Relaxed surfaces of Cs2Sc3Se6Cu (P321)

Miller indices refer to the conventional cell with roughly a = 6.8 Å, c = 17.1 Å. A slab's termination, or an adsorbate's site, needn't be the most stable one. Unless it was free, the lattice is the bulk crystal's, which may come from another functional.

A (0001) slab (8 Cs, 4 Cu, 12 Sc and 24 Se atoms), relaxed in r2SCAN+rVV10:
48
Lattice="6.8571 0 0 0 11.8769 0 0 0 33.276" pbc="T T F"
Cs 6.843 0.007 8.432
Cu 0.005 7.906 10.724
Cu 3.426 1.99 10.755
Se 4.597 3.977 10.948
Se 1.171 5.916 10.949
Se 4.554 7.928 10.946
Se 1.112 1.997 10.968
Se 1.17 9.909 10.963
Se 4.544 11.839 10.959
Sc 5.733 2.007 12.512
Sc 2.282 4.028 12.483
Sc 5.711 5.907 12.466
Sc 2.34 7.888 12.48
Sc 5.687 9.891 12.508
Sc 2.249 11.848 12.525
Se 3.42 1.982 13.976
Se 0.007 3.963 13.989
Se 3.444 5.94 13.993
Se 0.01 7.915 13.976
Se 3.423 9.895 13.991
Se 6.842 11.876 13.989
Cs 1.144 1.983 16.639
Cs 4.573 3.955 16.637
Cs 1.139 5.94 16.632
Cs 4.575 7.922 16.637
Cs 1.147 9.893 16.639
Cs 4.568 11.876 16.644
Se 3.435 1.975 19.287
Se 6.849 3.957 19.3
Se 3.414 5.94 19.287
Se 6.851 7.921 19.285
Se 3.438 9.9 19.3
Se 0.015 11.876 19.283
Sc 2.283 0.032 20.81
Sc 5.711 1.91 20.793
Sc 2.305 3.932 20.764
Sc 5.678 5.967 20.751
Sc 2.259 7.924 20.768
Sc 5.768 9.927 20.796
Se 4.6 0.023 22.327
Se 1.169 1.962 22.328
Se 4.54 3.941 22.308
Se 1.116 5.976 22.317
Se 4.599 7.906 22.313
Se 1.125 9.888 22.33
Cu 6.855 3.949 22.521
Cu 3.433 9.909 22.552
Cs 3.415 5.931 24.844

A (11-20) slab (12 Cs, 6 Cu, 18 Sc and 36 Se atoms), relaxed in r2SCAN+rVV10 with the first 24 atoms held:
72
Lattice="11.8769 0 0 0 16.896 0 0 0 27.8104" pbc="T T F"
Se 9.879 5.677 12.737
Se 1.998 11.219 12.737
Cs 1.983 0 12.763
Cs 5.938 0 12.758
Cs 9.894 0 12.763
Se 1.968 5.677 12.789
Se 5.968 5.677 12.757
Se 5.908 11.219 12.757
Se 9.909 11.219 12.789
Sc 0.026 4.141 13.886
Sc 3.962 4.141 13.935
Sc 7.89 4.141 13.891
Sc 3.987 12.755 13.891
Sc 7.915 12.755 13.935
Sc 11.851 12.755 13.886
Se 1.979 2.648 15.047
Se 5.938 2.648 15.047
Se 9.897 2.659 15.047
Cu 9.897 5.937 15.047
Cs 5.938 8.448 15.047
Cu 1.979 10.959 15.047
Se 1.979 14.237 15.047
Se 5.938 14.248 15.047
Se 9.897 14.248 15.047
Cu 9.888 5.528 8.41
Cu 1.989 11.368 8.41
Cs 5.938 8.448 8.955
Se 7.798 5.227 9.072
Se 4.079 11.669 9.072
Se 0.082 5.318 9.164
Se 11.795 11.578 9.164
Se 3.947 5.425 9.317
Se 7.93 11.471 9.317
Sc 1.952 4.209 10.619
Sc 5.95 4.189 10.602
Sc 5.927 12.707 10.602
Sc 9.925 12.687 10.619
Sc 9.893 4.146 10.694
Sc 1.984 12.75 10.694
Cs 0 8.448 11.173
Se 3.955 2.633 11.619
Se 7.916 2.633 11.649
Se 11.87 2.63 11.638
Cu 3.957 5.972 11.58
Cu 7.92 10.924 11.58
Se 0.007 14.266 11.638
Se 3.961 14.263 11.649
Se 7.922 14.263 11.619
Cs 0 0 16.277
Cs 7.92 0.017 16.266
Se 3.971 5.526 16.289
Se 0 5.594 16.263
Se 7.921 5.605 16.28
Se 0 11.302 16.263
Se 3.955 11.291 16.28
Se 7.906 11.37 16.289
Cs 3.957 16.879 16.266
Sc 2.002 3.948 17.249
Sc 9.875 12.948 17.249
Sc 5.901 3.925 17.264
Sc 9.918 3.928 17.288
Sc 1.959 12.968 17.288
Sc 5.976 12.971 17.264
Se 0.02 2.693 18.59
Se 3.951 2.653 18.572
Se 7.911 2.702 18.589
Se 3.966 14.194 18.589
Se 7.926 14.243 18.572
Se 11.857 14.203 18.59
Cs 5.938 0 19.979
Cs 9.899 0.035 19.978
Cs 1.978 16.861 19.978

A (11-21) slab (16 Cs, 8 Cu, 24 Sc and 48 Se atoms), relaxed in r2SCAN+rVV10 with the first 52 atoms held:
96
Lattice="11.8769 0 0 5.9385 17.2404 0 0 0 32.1229" pbc="T T F"
Sc 3.962 2.234 12.465
Se 5.908 9.405 12.718
Se 9.909 9.398 12.749
Se 13.875 9.409 12.698
Se 1.979 0.549 13.257
Se 5.938 0.55 13.257
Se 9.897 0.56 13.26
Cs 5.938 14.968 13.847
Cu 9.897 3.773 13.912
Cs 9.894 14.967 13.853
Cs 13.86 14.967 13.853
Sc 3.987 10.684 14.135
Sc 11.851 10.685 14.13
Sc 7.915 10.676 14.178
Cs 5.938 6.234 14.411
Cu 13.856 8.694 14.91
Se 3.941 3.296 14.956
Se 7.906 3.285 15.007
Se 11.907 3.292 14.976
Se 5.938 11.918 15.564
Se 9.897 11.918 15.564
Se 13.856 11.907 15.562
Sc 1.951 1.561 15.782
Sc 5.964 1.562 15.777
Sc 9.9 1.552 15.825
Se 3.971 8.717 16.109
Se 7.936 8.727 16.058
Se 11.847 8.723 16.078
Se 5.938 17.108 16.618
Se 9.897 17.119 16.62
Se 13.856 17.108 16.618
Cs 7.921 14.285 17.213
Cs 11.877 14.286 17.207
Cs 15.833 14.285 17.213
Cu 3.959 3.092 17.272
Sc 5.913 10.004 17.49
Sc 9.926 10.003 17.495
Sc 13.854 9.994 17.538
Cs 11.877 5.552 17.771
Se 5.968 2.61 18.336
Se 9.879 2.614 18.316
Cu 7.918 8.012 18.27
Se 1.968 2.603 18.367
Se 3.959 11.236 18.925
Se 7.918 11.225 18.922
Se 11.877 11.236 18.924
Sc 7.89 0.879 19.142
Sc 11.902 0.88 19.137
Sc 3.962 0.87 19.185
Se 5.908 8.041 19.438
Se 13.875 8.045 19.419
Se 9.909 8.035 19.47
Cu 13.853 10.413 8.479
Se 4.001 11.021 9.154
Se 11.83 10.278 9.388
Se 7.916 10.411 9.412
Cu 3.96 4.266 10.743
Cs 11.83 6.856 10.863
Sc 5.924 11.309 10.899
Sc 9.924 11.256 10.898
Sc 13.88 11.353 10.985
Se 1.894 3.562 11.177
Se 6.007 3.763 11.453
Cu 7.913 9.359 11.486
Se 9.897 3.746 11.572
Se 11.877 12.626 12.228
Se 7.926 12.608 12.269
Se 15.843 12.62 12.323
Sc 7.885 2.302 12.579
Sc 11.906 2.286 12.56
Se 7.913 16.344 19.876
Se 11.882 16.344 19.876
Se 15.829 16.348 19.883
Cu 9.899 2.291 20.646
Cs 9.897 13.507 20.624
Sc 3.907 9.456 20.748
Cs 5.938 13.508 20.653
Cs 13.854 13.526 20.65
Sc 11.927 9.443 20.752
Sc 7.922 9.489 20.82
Cs 5.707 4.711 21.069
Se 3.961 1.647 21.805
Se 7.909 1.75 21.793
Se 11.868 1.716 21.793
Se 9.921 10.375 22.338
Se 13.857 10.387 22.335
Sc 7.927 17.118 22.329
Sc 11.841 17.103 22.335
Se 5.914 10.341 22.353
Sc 15.848 17.1 22.364
Se 5.946 15.638 23.418
Se 9.887 15.606 23.387
Se 13.845 15.661 23.424
Cs 7.914 12.685 24.228
Cs 11.876 12.724 24.237
Cs 15.832 12.746 24.239

A (20-21) slab (24 Cs, 12 Cu, 36 Sc and 72 Se atoms), relaxed in r2SCAN+rVV10 with the first 43 atoms held:
144
Lattice="6.8571 0 0 3.4286 34.3098 0 0 0 35.8953" pbc="T T F"
Cs 3.429 7.293 15.501
Se 6.857 18.563 15.472
Se 3.429 30.332 15.53
Sc 2.273 20.029 15.758
Se 1.139 10.017 16.01
Se 4.599 21.545 16.008
Cs 8.002 32.939 15.992
Sc 5.696 11.53 16.272
Se 6.857 1.248 16.449
Se 3.429 13.005 16.505
Sc 2.317 2.709 16.702
Cu 6.857 26.749 16.91
Se 4.547 27.009 16.937
Se 4.547 4.218 16.989
Cu 6.857 4.477 17.016
Cs 7.996 15.613 16.963
Sc 9.174 28.518 17.224
Se 3.429 18.221 17.422
Se 6.857 29.978 17.478
Sc 5.696 19.696 17.655
Se 4.599 9.681 17.919
Se 7.996 21.21 17.916
Cs 4.573 32.597 17.935
Sc 2.273 11.197 18.168
Se 3.429 0.895 18.396
Cs 3.429 23.934 18.425
Se 6.857 12.663 18.455
Sc 5.701 2.361 18.683
Se 1.171 3.876 18.932
Cs 4.573 15.27 18.916
Se 7.996 26.658 18.935
Sc 5.696 28.171 19.196
Se 6.857 17.889 19.373
Se 3.429 29.646 19.429
Sc 2.317 19.35 19.627
Cu 3.429 9.08 19.835
Se 1.119 9.34 19.862
Se 4.547 20.859 19.914
Cu 6.857 21.118 19.941
Cs 7.996 32.254 19.888
Sc 5.745 10.849 20.149
Se 6.857 0.552 20.346
Se 3.429 12.309 20.402
Cs 4.203 1.073 7.241
Se 6.964 2.643 8.487
Se 8.051 32.129 8.761
Se 4.272 5.318 9.009
Se 4.505 28.836 9.19
Sc 2.077 3.965 9.342
Cs 4.572 33.595 9.42
Sc 9.18 30.12 9.747
Se 4.434 11.5 9.91
Cs 4.694 16.652 10.297
Se 7.149 14.04 10.433
Se 3.345 2.132 10.631
Sc 5.628 3.648 10.734
Sc 2.327 12.534 10.814
Cs 5.508 8.262 10.908
Cu 3.376 27.789 10.99
Se 7.899 28.179 11.027
Cu 3.348 5.501 11.171
Se 0.976 5.282 11.261
Se 6.975 19.416 11.441
Sc 5.563 29.392 11.564
Se 3.483 31.101 11.851
Cs 7.966 33.6 11.94
Se 1.183 10.604 12.034
Sc 5.755 12.351 11.999
Se 4.339 22.115 11.975
Sc 2.204 20.625 12.237
Se 6.815 1.906 12.49
Cs 6.747 24.894 12.51
Se 3.549 13.805 12.677
Sc 2.209 3.348 12.913
Cs 7.935 16.336 12.879
Se 4.568 4.887 13.029
Se 4.441 27.585 13.086
Sc 9.058 29.196 13.433
Se 3.482 18.794 13.515
Se 6.806 30.663 13.571
Sc 5.714 20.361 13.67
Se 4.534 10.355 13.953
Cu 6.841 10.442 14.004
Cu 3.46 22.257 14.127
Cs 4.593 33.39 14.053
Se 7.932 21.93 14.178
Sc 2.38 11.878 14.36
Se 3.438 1.589 14.491
Se 6.891 13.27 14.498
Sc 5.696 3.04 14.728
Se 1.118 4.582 14.981
Cs 4.641 15.954 15.031
Se 7.981 27.32 14.955
Sc 5.686 28.86 15.326
Sc 2.277 2.013 20.54
Se 4.578 3.527 20.827
Se 4.578 26.332 20.767
Cs 8.011 14.953 20.941
Sc 9.111 27.871 21.056
Se 3.43 17.544 21.295
Cs 6.896 6.264 21.42
Se 6.823 29.295 21.4
Sc 5.705 18.999 21.656
Se 4.532 8.929 21.859
Se 8.027 20.536 21.857
Sc 2.225 10.536 22.095
Cs 4.511 31.905 22.059
Se 3.47 0.116 22.231
Se 6.836 11.979 22.367
Se 7.889 25.879 22.51
Cu 3.399 25.523 22.587
Sc 5.714 1.606 22.716
Se 1.101 3.227 22.702
Cs 4.608 14.659 22.788
Cu 3.48 3.529 22.867
Sc 5.67 27.43 23.171
Se 6.841 17.194 23.306
Se 3.385 28.969 23.285
Sc 2.249 18.663 23.445
Se 4.546 20.137 23.79
Se 1.138 8.845 23.908
Sc 5.631 10.107 23.873
Sc 2.219 1.384 24.11
Se 3.538 11.818 24.208
Cs 6.708 22.983 24.271
Se 3.572 34.259 24.423
Sc 9.012 27.094 24.53
Se 4.283 25.585 24.733
Cs 7.941 31.506 24.728
Se 4.383 2.635 24.812
Cs 7.831 14.178 25.076
Se 3.409 16.705 25.168
Se 6.912 28.203 25.36
Se 7.894 19.867 25.621
Sc 2.479 10.065 25.74
Sc 5.642 18.236 25.654
Cu 3.407 20.152 25.81
Se 4.715 8.804 26.04
Cu 6.359 10.207 26.695
Sc 2.14 18.001 27.02
Se 1.174 11.505 27.422
Se 6.921 16.568 27.38
Cs 4.598 13.729 27.747
Se 4.299 19.236 27.753
